Relaxed structures: Im-3m Mo(110) on P63/mmc Hf(0001)

6 cells of Mo(110) on 5 of Hf(0001), with [1-1-1] along [1-100]; the film is strained by +3.2% and +1.1% in the plane and −1.6% along its normal. The learned potential PET-MAD placed the film on the substrate, for up to three pairs of terminations. DFT then relaxed up to 6 Å on each side of the interface, with the rest of the substrate held and the rest of the film rigid, and the same atoms of each slab alone.

The strained slab of Im-3m Mo(110) alone (Mo36), relaxed in r2SCAN+rVV10:
36
Lattice="0 5.5126 0 -7.9568 -2.7563 0 0 0 24" pbc="T T F"
Mo -5.473 -0.526 6.627
Mo -0.182 0.392 6.626
Mo -2.821 1.311 6.624
Mo -5.476 2.228 6.627
Mo -0.183 3.146 6.625
Mo -2.822 4.066 6.625
Mo -6.809 -1.448 8.698
Mo -4.158 0.385 8.699
Mo -6.81 1.308 8.697
Mo -1.505 2.227 8.702
Mo -4.158 3.141 8.699
Mo -1.505 4.983 8.701
Mo -5.482 -0.53 10.876
Mo -0.175 0.389 10.876
Mo -2.83 1.308 10.876
Mo -5.482 2.226 10.876
Mo -0.175 3.145 10.876
Mo -2.83 4.064 10.876
Mo -6.808 -1.449 13.083
Mo -4.156 0.389 13.083
Mo -6.808 1.307 13.083
Mo -1.503 2.226 13.083
Mo -4.156 3.145 13.083
Mo -1.503 4.982 13.083
Mo -5.48 -0.53 15.286
Mo -0.175 0.389 15.286
Mo -2.827 1.308 15.286
Mo -5.48 2.227 15.286
Mo -0.175 3.146 15.286
Mo -2.827 4.064 15.286
Mo -6.805 -1.45 17.35
Mo -4.153 0.388 17.35
Mo -6.805 1.307 17.35
Mo -1.5 2.225 17.35
Mo -4.153 3.144 17.35
Mo -1.501 4.982 17.35
